Relaxed structures from a DFT study of interstitial H in amorphous In-Ga oxide (In:Ga = 1:2)

They can include metastable forms and reference structures, such as a clean host or a free molecule. Learned potentials proposed many of the starting structures, and made any amorphous part.

A periodic cell (Ga48HIn24O108, charge +1), relaxed in HSE06:
181
Lattice="13.1128 0 0 0 13.1128 0 0 0 13.1128" pbc="T T T"
Ga 6.177 8.647 0.083
O 12.49 12.553 0.1
Ga 2.039 6.955 0.25
In 6.994 5.105 0.428
In 11.704 10.659 0.378
O 2.002 11.007 0.396
O 10.721 4.193 0.549
O 11.338 7.213 0.511
O 8.039 3.26 0.628
In 12.787 3.897 0.608
O 3.36 5.762 0.628
Ga 1.158 12.664 0.74
O 3.005 2.738 0.937
In 9.339 7.672 0.954
O 7.744 8.977 0.973
O 5.766 0.638 1.118
In 11.267 0.958 1.076
O 4.723 8.849 1.186
In 3.945 10.976 1.401
O 1.061 7.829 1.491
O 10.205 9.784 1.479
Ga 4.123 1.417 1.591
O 12.94 2.056 1.655
In 8.478 10.973 1.723
Ga 9.352 3.822 1.823
Ga 12.55 7.007 1.857
O 3.211 12.975 1.948
In 3.846 4.341 2.115
O 12.948 5.249 2.148
O 8.272 5.353 2.162
O 5.508 5.84 2.295
O 10.104 2.283 2.423
O 12.654 10.298 2.443
O 10.781 12.556 2.403
O 8.224 12.943 2.493
Ga 4.747 7.635 2.628
O 5.753 11.29 2.63
O 0.609 12.816 2.576
Ga 6.456 13.047 2.712
O 9.958 7.662 2.935
O 4.698 2.583 2.953
In 1.328 9.067 3.116
Ga 11.051 9.244 3.115
O 2.796 10.444 3.094
Ga 0.168 1.47 3.427
O 3.132 7.408 3.421
Ga 12.205 11.846 3.435
O 12.464 7.974 3.469
O 2.364 4.1 3.588
Ga 0.625 4.618 3.624
Ga 6.8 5.4 3.608
O 8.169 10.243 3.705
In 9.729 0.786 3.804
In 2.296 12.344 3.847
O 5.903 8.432 3.851
Ga 6.342 10.202 4.012
O 12.746 3.148 4.126
O 7.061 3.632 4.058
Ga 9.529 6.602 4.348
O 6.037 0.584 4.417
O 1.808 1.299 4.384
O 10.879 10.616 4.4
O 12.031 0.395 4.488
O 9.992 4.814 4.544
Ga 5.719 2.441 4.585
O 7.741 6.559 4.679
H 4.629 12.85 4.817
O 0.412 5.783 4.941
Ga 2.607 2.83 4.954
Ga 9.162 11.076 4.983
Ga 11.284 3.575 5.149
O 5.351 5.869 5.07
O 0.671 11.514 5.143
O 3.939 12.209 5.097
O 1.47 8.515 5.247
O 8.675 12.813 5.229
Ga 3.026 7.434 5.26
O 9.989 2.282 5.383
Ga 6.187 7.503 5.514
O 4.301 3.191 5.588
O 10.464 7.539 5.628
In 12.585 7.477 5.562
In 8.426 3.586 5.65
O 6.325 10.763 5.791
O 4.457 8.291 6.088
Ga 7.113 0.26 6.217
O 6.854 2.139 6.29
Ga 4.313 4.973 6.299
O 2.72 5.909 6.275
In 12.744 12.835 6.385
O 1.704 3.433 6.472
O 12.137 4.184 6.632
Ga 0.906 5.111 6.611
In 1.127 10.029 6.644
Ga 4.751 11.4 6.614
O 9.156 10.289 6.671
Ga 10.44 8.94 6.841
O 12.258 9.157 6.82
O 7.228 8.052 6.961
O 7.711 4.718 7.171
O 3.259 10.484 7.324
O 5.202 13.037 7.295
O 13.08 6.494 7.455
Ga 7.396 9.841 7.555
O 10.979 12.744 7.572
O 13.052 1.304 7.654
O 7.84 12.557 7.727
Ga 4.353 8.885 7.855
Ga 1.29 2.486 8.019
O 4.973 4.754 7.959
In 8.44 6.438 7.959
O 0.836 11.594 8.074
In 6.39 3.269 8.184
O 9.773 7.957 8.244
O 5.684 10.171 8.242
Ga 11.739 4.259 8.388
Ga 9.5 11.736 8.364
O 1.495 8.928 8.488
Ga 4.163 0.672 8.636
Ga 11.57 0.958 8.746
O 2.719 1.686 8.664
O 10.04 5.003 8.709
O 4.351 7.283 8.679
O 8.143 2.33 8.798
Ga 0.179 7.687 8.807
O 0.449 3.965 8.893
O 11.037 2.639 9.102
O 10.866 10.497 9.054
Ga 2.379 10.819 9.116
O 8.35 10.293 9.159
O 5.572 1.614 9.379
Ga 9.388 3.422 9.42
In 7.4 0.499 9.495
Ga 5.394 5.827 9.493
O 7.182 6.59 9.661
Ga 10.202 8.906 9.744
In 12.64 11.226 9.68
O 3.631 12.317 9.812
O 3.627 9.604 9.858
O 9.35 12.924 9.905
O 11.933 8.199 9.972
O 1.086 6.692 10.138
O 6.062 4.102 10.199
In 2.95 7.636 10.197
O 12.04 0.022 10.284
In 5.279 10.664 10.351
O 1.288 10.876 10.67
In 0.822 4.676 10.845
O 6.636 12.132 10.753
O 4.321 6.26 10.962
O 11.726 5.348 11.102
Ga 5.556 2.635 11.196
O 9.214 3.575 11.235
O 9.128 8.553 11.213
O 2.787 3.937 11.314
Ga 7.773 7.236 11.264
In 8.257 10.607 11.343
Ga 10.523 12.876 11.325
O 6.449 9.361 11.509
Ga 3.436 12.958 11.595
O 7.022 1.434 11.726
O 4.128 1.569 11.741
In 12.414 7.28 11.78
O 10.286 11.165 11.933
Ga 10.23 4.921 12.033
O 0.523 3.003 12.122
Ga 4.032 4.972 12.168
O 2.44 8.306 12.159
Ga 1.438 9.855 12.216
Ga 2.335 2.403 12.334
Ga 8.572 2.231 12.361
O 12.816 9.316 12.396
O 1.95 0.512 12.452
O 10.013 1.08 12.529
O 8.889 6.145 12.466
O 4.63 11.82 12.5
O 6.493 6.913 12.609
Ga 6.33 12.857 12.602
O 0.677 5.883 12.705
O 5.398 3.939 12.824
O 7.673 11.691 13.078

A periodic cell (Ga48HIn24O108, charge +1), relaxed in r2SCAN:
181
Lattice="13.1128 0 0 0 13.1128 0 0 0 13.1128" pbc="T T T"
Ga 6.145 8.546 0.023
O 7.714 11.725 0.011
O 12.353 12.573 0.042
Ga 2.052 7.048 0.348
In 7.001 5.061 0.388
In 11.617 10.623 0.387
O 1.977 11.072 0.373
O 10.773 4.142 0.505
O 8.079 3.241 0.58
O 3.407 5.842 0.63
O 11.359 7.274 0.584
Ga 1.019 12.692 0.626
In 12.853 3.946 0.652
O 3.023 2.82 0.949
In 9.309 7.528 1.039
O 7.674 8.829 1.011
O 5.91 0.772 1.064
In 11.219 0.985 1.13
O 4.679 8.761 1.108
In 3.978 10.952 1.283
Ga 4.262 1.576 1.538
O 10.079 9.814 1.521
O 12.948 2.054 1.64
O 1.147 7.909 1.677
Ga 9.393 3.819 1.77
In 8.223 10.804 1.807
Ga 12.608 7.093 1.922
O 3.613 13.026 2.048
O 8.391 5.38 2.099
In 3.796 4.521 2.239
O 12.882 5.301 2.221
O 5.674 5.775 2.178
O 12.515 10.385 2.405
O 5.858 11.2 2.423
O 10.056 2.287 2.46
Ga 4.808 7.53 2.519
O 0.764 12.833 2.485
O 8.178 12.83 2.542
O 10.902 12.72 2.661
Ga 6.38 13.033 2.676
O 4.761 2.744 2.923
O 9.941 7.657 3.024
Ga 10.949 9.277 3.139
O 2.964 10.418 3.075
In 1.163 9.395 3.215
O 3.329 6.866 3.336
Ga 0.197 1.424 3.394
Ga 6.902 5.299 3.542
O 12.424 8.076 3.538
O 2.301 4.046 3.615
Ga 0.572 4.59 3.657
Ga 12.225 11.808 3.688
In 2.502 12.412 3.67
In 9.537 0.762 3.795
O 5.896 8.372 3.759
O 8.007 10.153 3.846
O 7.189 3.533 3.99
Ga 6.141 10.178 3.975
O 12.719 3.098 4.105
O 5.968 0.581 4.355
O 1.816 1.312 4.42
Ga 9.588 6.562 4.438
Ga 5.745 2.429 4.544
O 10.768 10.567 4.497
O 7.784 6.508 4.609
O 12.42 0.319 4.699
O 10.025 4.758 4.652
O 0.586 11.074 4.833
Ga 2.639 2.83 4.983
O 5.449 5.711 5.004
O 0.457 5.774 4.976
Ga 9.038 11.037 5.042
Ga 3.068 7.279 5.112
Ga 11.309 3.476 5.197
O 1.577 8.412 5.173
O 8.591 12.785 5.329
O 10.04 2.138 5.44
Ga 6.246 7.386 5.397
O 5.793 11.075 5.509
O 4.337 3.15 5.6
In 12.572 7.428 5.574
In 8.451 3.46 5.668
O 2.783 12.35 5.715
O 10.45 7.5 5.783
O 4.523 8.151 5.94
Ga 6.878 0.135 6.214
In 0.771 12.973 6.174
O 6.828 2.081 6.276
Ga 4.376 4.933 6.284
O 2.772 5.86 6.279
Ga 4.312 11.623 6.407
O 1.761 3.409 6.524
O 12.212 4.111 6.639
Ga 0.974 5.097 6.639
In 1.24 9.92 6.59
O 9.049 10.244 6.74
H 10.204 0.407 6.758
O 7.24 7.865 6.917
Ga 10.506 9.03 6.916
O 12.352 9.039 6.926
O 7.756 4.657 7.147
O 5.068 13.082 7.217
O 3.386 10.321 7.417
O 13.05 6.41 7.531
O 10.625 13.006 7.474
O 0.106 1.239 7.594
Ga 4.57 8.807 7.657
O 7.698 12.538 7.785
In 8.537 6.354 7.929
Ga 7.63 9.426 7.859
O 0.958 11.566 7.938
O 5.013 4.777 7.956
Ga 1.334 2.534 8.107
In 6.423 3.261 8.166
O 9.602 8.098 8.285
O 5.912 9.914 8.308
Ga 11.83 4.357 8.386
Ga 9.351 11.775 8.385
O 1.512 8.93 8.536
Ga 11.688 0.981 8.586
Ga 4.155 0.702 8.655
O 8.215 2.304 8.736
O 10.101 5.017 8.708
O 4.375 7.335 8.669
O 10.859 10.537 8.734
O 2.714 1.715 8.825
Ga 0.137 7.727 8.798
O 0.516 4.015 8.932
O 11.155 2.654 9.023
Ga 2.449 10.776 9.149
O 8.449 10.253 9.346
O 5.574 1.642 9.365
Ga 9.479 3.375 9.361
Ga 5.434 5.861 9.482
In 12.654 11.113 9.501
In 7.4 0.537 9.552
O 7.235 6.636 9.614
Ga 10.158 9.054 9.781
O 3.657 12.329 9.794
O 11.924 8.38 9.966
O 9.305 12.857 9.98
O 3.588 9.691 10.146
O 12.036 13.051 10.076
O 6.143 4.13 10.171
O 1.031 6.777 10.193
In 2.951 7.698 10.178
In 5.365 10.614 10.272
O 1.232 10.916 10.624
O 6.634 12.126 10.781
In 0.857 4.751 10.898
O 4.311 6.276 10.925
O 11.761 5.42 11.075
Ga 5.566 2.684 11.186
O 9.312 3.528 11.179
Ga 7.852 7.204 11.246
O 2.811 3.97 11.314
O 9.196 8.526 11.297
Ga 10.62 12.848 11.286
O 6.497 9.345 11.519
In 8.283 10.605 11.469
Ga 3.455 12.972 11.584
O 7.054 1.456 11.665
O 4.153 1.583 11.758
In 12.411 7.349 11.798
O 10.394 11.071 11.779
Ga 10.284 4.894 11.995
O 0.542 3.041 12.133
Ga 4.042 5.019 12.179
O 2.415 8.328 12.188
Ga 1.45 9.897 12.177
Ga 8.62 2.209 12.31
Ga 2.364 2.44 12.349
O 1.955 0.539 12.447
O 8.922 6.083 12.448
O 10.037 1.026 12.509
O 6.501 6.842 12.514
O 12.849 9.324 12.47
O 4.645 11.861 12.523
Ga 6.352 12.877 12.598
O 5.401 3.92 12.758
O 0.684 5.943 12.805

A periodic cell (Ga48HIn24O108, charge +1), relaxed in HSE06:
181
Lattice="13.1128 0 0 0 13.1128 0 0 0 13.1128" pbc="T T T"
Ga 6.171 8.555 0.029
O 7.696 11.694 0.003
O 12.349 12.57 0.065
In 6.984 5.066 0.397
Ga 2.056 7.062 0.352
In 11.624 10.622 0.392
O 1.981 11.087 0.352
O 10.76 4.157 0.526
O 8.069 3.261 0.556
O 3.39 5.829 0.628
O 11.361 7.293 0.604
Ga 1.017 12.697 0.621
In 12.821 3.927 0.664
O 3.05 2.812 0.945
O 7.706 8.827 1.005
O 5.916 0.763 1.066
In 11.202 0.969 1.144
In 9.312 7.511 1.052
O 4.71 8.766 1.115
In 3.974 10.968 1.286
O 10.092 9.832 1.532
Ga 4.277 1.571 1.552
O 12.902 2.058 1.659
O 1.153 7.923 1.68
Ga 9.369 3.813 1.765
In 8.234 10.8 1.798
Ga 12.624 7.094 1.921
O 8.37 5.373 2.094
O 3.64 13.029 2.077
In 3.789 4.51 2.228
O 12.923 5.301 2.196
O 5.659 5.771 2.182
O 10.006 2.269 2.44
O 12.52 10.4 2.416
O 5.852 11.2 2.423
Ga 4.817 7.537 2.525
O 8.181 12.81 2.541
O 0.787 12.863 2.474
O 10.915 12.749 2.701
Ga 6.385 13.022 2.675
O 4.769 2.755 2.918
O 9.938 7.657 3.022
O 2.94 10.437 3.049
Ga 10.951 9.277 3.134
In 1.158 9.407 3.215
O 3.336 6.896 3.341
Ga 0.192 1.421 3.403
Ga 6.883 5.303 3.549
O 12.421 8.079 3.527
O 2.301 4.052 3.608
Ga 0.571 4.59 3.651
Ga 12.216 11.801 3.717
In 2.493 12.419 3.663
In 9.517 0.765 3.793
O 5.896 8.375 3.772
O 8.004 10.169 3.838
O 7.175 3.543 4.005
Ga 6.145 10.18 3.967
O 12.712 3.106 4.106
O 5.997 0.593 4.35
O 1.814 1.33 4.428
Ga 9.582 6.549 4.422
Ga 5.739 2.43 4.543
O 10.757 10.568 4.485
O 10.013 4.748 4.629
O 7.782 6.508 4.601
O 12.453 0.309 4.715
O 0.594 11.076 4.828
Ga 2.626 2.849 4.99
O 5.459 5.718 5.006
O 0.442 5.781 4.958
Ga 9.034 11.04 5.041
Ga 3.072 7.301 5.111
Ga 11.302 3.487 5.194
O 1.58 8.431 5.17
O 8.592 12.786 5.328
O 10.03 2.151 5.422
Ga 6.252 7.388 5.404
O 5.773 11.065 5.495
O 4.328 3.16 5.589
In 12.581 7.443 5.563
In 8.445 3.462 5.656
O 2.789 12.365 5.696
O 10.46 7.463 5.762
O 4.53 8.139 5.959
Ga 6.884 0.147 6.224
In 0.801 12.994 6.175
O 6.826 2.088 6.283
Ga 4.382 4.939 6.274
O 2.78 5.862 6.251
Ga 4.304 11.62 6.397
O 1.739 3.435 6.525
O 12.19 4.15 6.635
Ga 0.98 5.128 6.617
In 1.19 9.928 6.585
O 9.054 10.227 6.731
H 10.183 0.353 6.777
O 12.306 9.083 6.848
O 7.257 7.852 6.923
Ga 10.478 8.987 6.867
O 7.814 4.627 7.175
O 5.072 13.066 7.213
O 3.376 10.322 7.409
O 0.001 6.465 7.496
O 10.617 12.976 7.497
O 0.103 1.243 7.597
Ga 4.551 8.805 7.668
O 7.712 12.543 7.786
O 5.057 4.793 7.93
Ga 7.626 9.422 7.85
O 0.957 11.59 7.917
In 8.541 6.341 7.951
Ga 1.323 2.55 8.106
In 6.428 3.252 8.165
O 9.614 8.083 8.269
O 5.908 9.895 8.307
Ga 11.811 4.307 8.386
Ga 9.35 11.753 8.417
O 1.46 8.985 8.522
Ga 11.684 0.972 8.577
Ga 4.158 0.689 8.651
O 2.723 1.711 8.746
O 10.111 5.011 8.745
O 4.371 7.332 8.685
O 8.194 2.297 8.777
Ga 0.184 7.698 8.834
O 10.875 10.534 8.82
O 11.117 2.63 8.993
O 0.479 3.996 8.963
Ga 2.446 10.756 9.133
O 8.442 10.244 9.327
O 5.577 1.627 9.355
Ga 9.461 3.374 9.37
Ga 5.444 5.849 9.48
In 12.677 11.167 9.48
In 7.389 0.52 9.553
O 7.249 6.612 9.628
Ga 10.194 9.013 9.766
O 3.644 12.329 9.794
O 11.923 8.276 9.97
O 9.281 12.832 10.005
O 3.6 9.68 10.12
O 12.015 13.065 10.084
O 6.123 4.111 10.154
O 1.11 6.754 10.174
In 3.001 7.687 10.226
In 5.375 10.596 10.261
O 1.233 10.911 10.608
O 6.615 12.117 10.777
In 0.848 4.759 10.915
O 4.349 6.267 10.94
O 11.776 5.409 11.121
Ga 5.568 2.672 11.18
O 9.325 3.517 11.188
O 2.796 3.979 11.318
Ga 7.872 7.199 11.251
O 9.197 8.531 11.264
Ga 10.601 12.846 11.298
O 6.502 9.353 11.523
In 8.292 10.601 11.453
Ga 3.453 12.978 11.579
O 7.047 1.444 11.669
O 4.137 1.594 11.728
In 12.394 7.344 11.828
O 10.369 11.093 11.833
Ga 10.283 4.885 12.005
O 0.554 3.065 12.165
Ga 4.036 5.009 12.181
O 2.427 8.349 12.199
Ga 1.442 9.906 12.171
Ga 8.611 2.204 12.309
O 1.958 0.548 12.449
Ga 2.37 2.445 12.355
O 8.947 6.098 12.45
O 10.033 1.031 12.521
O 6.534 6.85 12.528
O 12.843 9.332 12.458
O 4.635 11.88 12.536
Ga 6.349 12.86 12.6
O 5.407 3.927 12.742
O 0.685 5.989 12.792

A periodic cell (Ga48HIn24O108, charge +1), relaxed in r2SCAN:
181
Lattice="13.1128 0 0 0 13.1128 0 0 0 13.1128" pbc="T T T"
Ga 6.166 8.522 0.039
O 7.697 11.665 0.044
O 12.392 12.512 0.142
Ga 2.019 7.011 0.284
In 7.029 5.053 0.364
O 1.985 11.004 0.398
In 11.649 10.563 0.468
O 8.093 3.232 0.616
In 12.858 3.923 0.623
O 10.776 4.171 0.57
O 3.393 5.842 0.6
O 11.346 7.278 0.555
Ga 1.085 12.649 0.627
O 3.004 2.732 0.933
O 7.723 8.803 0.999
O 5.934 0.728 1.059
In 9.309 7.457 1.08
O 4.694 8.77 1.108
In 11.237 0.907 1.208
In 3.983 10.914 1.28
Ga 4.267 1.493 1.51
O 1.074 7.936 1.542
O 12.974 2.014 1.588
O 10.13 9.813 1.662
Ga 9.397 3.803 1.829
In 8.245 10.761 1.835
Ga 12.573 7.075 1.903
O 3.542 12.97 1.915
In 3.884 4.378 2.044
O 8.362 5.389 2.091
O 12.963 5.305 2.177
O 5.589 5.812 2.211
O 5.847 11.221 2.424
O 10.071 2.241 2.484
O 0.815 12.79 2.498
O 8.249 12.81 2.528
Ga 4.733 7.564 2.559
O 12.585 10.318 2.557
Ga 6.455 13.027 2.671
O 10.972 12.626 2.798
O 4.804 2.668 2.879
O 10.041 7.563 3.02
O 2.966 10.464 3.132
In 1.338 9.171 3.238
Ga 11.026 9.227 3.245
Ga 0.352 1.529 3.338
O 3.133 7.346 3.388
O 2.471 4.259 3.594
Ga 0.704 4.68 3.62
Ga 6.838 5.332 3.555
O 12.493 7.979 3.569
Ga 12.536 11.919 3.598
O 5.896 8.386 3.747
In 2.598 12.483 3.681
In 9.577 0.713 3.841
O 7.939 10.162 3.864
O 2.085 1.472 4.03
O 12.836 3.177 4.028
O 7.188 3.571 3.988
Ga 6.07 10.198 3.978
O 6.013 0.579 4.339
Ga 9.584 6.469 4.397
Ga 5.791 2.42 4.525
O 10.043 4.66 4.513
O 7.78 6.511 4.593
O 12.625 0.451 4.662
Ga 2.75 2.91 4.876
O 10.602 10.083 4.853
O 0.527 5.766 5.01
O 5.386 5.806 4.969
O 0.507 11.135 5.028
Ga 11.377 3.429 5.106
Ga 8.955 10.981 5.104
Ga 3.064 7.341 5.229
O 1.517 8.407 5.3
O 8.591 12.751 5.342
O 10.101 2.105 5.43
Ga 6.248 7.442 5.395
O 5.715 11.101 5.498
O 4.418 3.195 5.574
In 8.5 3.434 5.641
In 12.534 7.333 5.616
O 2.778 12.564 5.734
O 10.404 7.287 5.844
O 4.536 8.225 5.97
Ga 6.904 0.151 6.259
O 6.88 2.085 6.272
Ga 4.42 4.96 6.288
O 2.795 5.859 6.335
In 0.724 12.915 6.27
O 1.8 3.34 6.43
Ga 4.258 11.689 6.403
O 12.236 4.041 6.576
Ga 10.436 9.041 6.641
Ga 1.011 5.028 6.654
In 1.113 9.881 6.692
H 10.261 0.463 6.829
O 8.988 10.326 6.846
O 7.246 7.876 6.898
O 12.277 8.914 7.002
O 7.807 4.664 7.095
O 5.098 13.105 7.218
O 3.361 10.377 7.414
O 10.677 13.042 7.533
O 12.966 6.279 7.577
O 0.142 1.211 7.672
Ga 4.584 8.879 7.688
O 7.74 12.609 7.827
O 5.087 4.801 7.948
In 8.595 6.377 7.855
Ga 7.682 9.383 7.933
O 0.96 11.55 8.031
Ga 1.394 2.516 8.06
In 6.497 3.3 8.188
O 9.533 8.206 8.188
Ga 11.88 4.447 8.306
O 5.961 9.922 8.345
Ga 9.376 11.79 8.426
O 4.384 7.351 8.63
O 1.489 8.851 8.553
Ga 4.206 0.737 8.658
Ga 11.713 1.026 8.675
O 10.136 5.058 8.681
O 2.777 1.764 8.841
O 8.271 2.353 8.773
O 0.6 4.032 8.834
Ga 0.066 7.687 8.773
O 10.905 10.62 8.873
O 11.232 2.73 9.037
Ga 2.49 10.841 9.159
O 5.621 1.676 9.374
Ga 9.555 3.419 9.384
O 8.47 10.293 9.409
Ga 5.458 5.912 9.462
In 7.446 0.575 9.597
O 7.272 6.64 9.581
In 12.679 11.185 9.644
Ga 10.171 9.061 9.714
O 3.686 12.355 9.781
O 11.86 8.273 9.946
O 9.347 12.91 10.013
In 2.908 7.703 10.097
O 3.626 9.684 10.07
O 12.063 0.012 10.191
O 6.137 4.161 10.221
O 1.002 6.741 10.167
In 5.4 10.609 10.304
O 1.304 10.932 10.665
In 0.862 4.719 10.849
O 6.659 12.141 10.798
O 4.302 6.31 10.883
O 11.756 5.366 11.086
Ga 5.578 2.685 11.196
O 9.345 3.507 11.208
Ga 7.873 7.2 11.228
O 2.829 3.962 11.308
O 9.227 8.501 11.255
Ga 10.61 12.851 11.351
O 6.521 9.324 11.536
In 8.324 10.558 11.515
Ga 3.48 12.955 11.578
O 7.07 1.47 11.694
O 4.174 1.571 11.767
In 12.39 7.317 11.77
O 10.386 11.103 11.912
Ga 10.293 4.877 12.034
O 0.554 3.018 12.096
Ga 4.058 5.051 12.125
O 2.412 8.297 12.135
Ga 1.45 9.857 12.187
Ga 8.643 2.2 12.348
Ga 2.368 2.416 12.311
O 1.962 0.504 12.415
O 12.818 9.339 12.391
O 8.917 6.063 12.45
O 6.506 6.826 12.497
O 4.652 11.819 12.498
O 10.052 1.019 12.593
Ga 6.368 12.838 12.598
O 5.365 3.94 12.825
O 0.67 5.898 12.756

A periodic cell (Ga48HIn24O108, charge +1), relaxed in HSE06:
181
Lattice="13.1128 0 0 0 13.1128 0 0 0 13.1128" pbc="T T T"
Ga 6.195 8.532 0.048
O 7.688 11.639 0.035
O 12.387 12.507 0.165
Ga 2.02 7.017 0.291
In 7.016 5.053 0.36
O 1.992 11.018 0.379
In 11.65 10.563 0.469
O 8.086 3.245 0.582
In 12.833 3.912 0.637
O 10.768 4.173 0.572
O 3.379 5.825 0.596
O 11.339 7.29 0.571
Ga 1.079 12.647 0.625
O 3.036 2.737 0.927
O 7.762 8.798 0.991
O 5.944 0.725 1.058
In 9.304 7.415 1.095
O 4.729 8.782 1.117
In 11.226 0.9 1.215
In 3.98 10.928 1.285
Ga 4.29 1.502 1.517
O 12.939 2.021 1.611
O 1.084 7.931 1.564
O 10.149 9.851 1.681
Ga 9.378 3.791 1.807
In 8.26 10.759 1.827
Ga 12.579 7.079 1.904
O 3.575 12.983 1.943
In 3.869 4.386 2.054
O 8.352 5.38 2.072
O 12.973 5.306 2.16
O 5.581 5.81 2.211
O 5.838 11.224 2.424
O 10.03 2.228 2.464
O 0.827 12.805 2.496
O 8.252 12.794 2.528
Ga 4.75 7.573 2.562
O 12.592 10.332 2.573
Ga 6.46 13.019 2.668
O 10.985 12.659 2.823
O 4.816 2.691 2.87
O 10.032 7.566 3.019
O 2.933 10.485 3.108
In 1.319 9.195 3.232
Ga 11.021 9.232 3.247
Ga 0.349 1.539 3.35
O 3.158 7.346 3.385
O 2.452 4.254 3.585
Ga 0.69 4.685 3.615
Ga 6.828 5.336 3.557
O 12.482 7.986 3.564
Ga 12.549 11.934 3.603
In 2.6 12.501 3.673
In 9.564 0.715 3.837
O 5.9 8.392 3.761
O 7.935 10.185 3.855
O 2.079 1.487 4.045
O 12.821 3.189 4.032
O 7.18 3.582 3.998
Ga 6.074 10.204 3.971
O 6.035 0.596 4.329
Ga 9.585 6.475 4.399
Ga 5.784 2.427 4.52
O 10.034 4.669 4.523
O 7.782 6.515 4.578
O 12.654 0.455 4.672
O 10.579 10.078 4.849
Ga 2.732 2.928 4.887
O 0.516 5.786 4.989
O 5.405 5.807 4.969
Ga 11.364 3.442 5.11
Ga 8.945 10.984 5.109
O 0.486 11.144 5.052
Ga 3.069 7.363 5.215
O 1.526 8.433 5.282
O 8.588 12.755 5.339
O 10.084 2.12 5.408
Ga 6.259 7.441 5.399
O 5.694 11.097 5.483
O 4.407 3.208 5.559
In 8.492 3.443 5.631
In 12.54 7.351 5.614
O 2.776 12.55 5.716
O 10.421 7.292 5.828
O 4.545 8.21 5.981
Ga 6.907 0.169 6.266
O 6.874 2.097 6.274
Ga 4.424 4.97 6.276
O 2.805 5.869 6.302
In 0.744 12.914 6.269
O 1.782 3.372 6.44
Ga 4.255 11.686 6.4
O 12.226 4.073 6.571
Ga 1.018 5.065 6.626
Ga 10.43 9.035 6.618
In 1.085 9.879 6.691
H 10.241 0.418 6.841
O 8.986 10.316 6.846
O 7.261 7.856 6.903
O 12.264 8.932 6.974
O 7.858 4.639 7.127
O 5.094 13.099 7.214
O 3.371 10.378 7.423
O 10.664 13.015 7.546
O 13.028 6.31 7.555
O 0.144 1.202 7.669
Ga 4.578 8.872 7.691
O 7.744 12.614 7.825
O 5.122 4.819 7.92
In 8.597 6.364 7.883
Ga 7.69 9.367 7.931
O 0.962 11.55 8.023
Ga 1.376 2.53 8.061
In 6.494 3.292 8.185
O 9.539 8.194 8.178
Ga 11.869 4.396 8.309
O 5.968 9.893 8.349
Ga 9.364 11.769 8.445
O 1.485 8.876 8.55
O 4.382 7.354 8.648
Ga 4.2 0.727 8.657
Ga 11.712 1.007 8.661
O 10.15 5.048 8.706
O 2.785 1.772 8.774
O 8.244 2.345 8.802
Ga 0.115 7.664 8.799
O 0.552 4.002 8.881
O 10.908 10.608 8.92
O 11.193 2.698 8.995
Ga 2.49 10.82 9.157
O 5.619 1.663 9.364
Ga 9.537 3.41 9.378
O 8.465 10.284 9.402
Ga 5.462 5.902 9.459
In 7.431 0.558 9.596
O 7.28 6.623 9.594
In 12.689 11.208 9.62
Ga 10.198 9.027 9.702
O 3.66 12.36 9.783
O 11.875 8.219 9.948
O 9.322 12.886 10.028
In 2.942 7.702 10.132
O 3.636 9.686 10.082
O 12.041 0.006 10.186
O 6.117 4.144 10.194
O 1.06 6.727 10.163
In 5.419 10.584 10.292
O 1.288 10.907 10.652
O 6.634 12.134 10.794
In 0.853 4.727 10.87
O 4.325 6.301 10.892
O 11.765 5.367 11.117
Ga 5.579 2.674 11.182
O 9.363 3.49 11.203
Ga 7.886 7.195 11.232
O 9.232 8.497 11.229
O 2.813 3.969 11.311
Ga 10.593 12.845 11.352
O 6.534 9.327 11.541
In 8.337 10.546 11.506
Ga 3.48 12.961 11.576
O 7.067 1.458 11.688
O 4.159 1.581 11.739
In 12.375 7.315 11.793
O 10.373 11.112 11.94
Ga 10.29 4.865 12.031
O 0.563 3.039 12.131
Ga 4.05 5.041 12.125
O 2.417 8.307 12.149
Ga 1.444 9.859 12.186
Ga 8.639 2.19 12.335
Ga 2.374 2.421 12.32
O 1.968 0.51 12.428
O 8.93 6.061 12.444
O 12.818 9.331 12.414
O 6.534 6.835 12.511
O 4.644 11.839 12.516
O 10.052 1.016 12.596
Ga 6.365 12.819 12.601
O 5.378 3.946 12.794
O 0.663 5.933 12.754
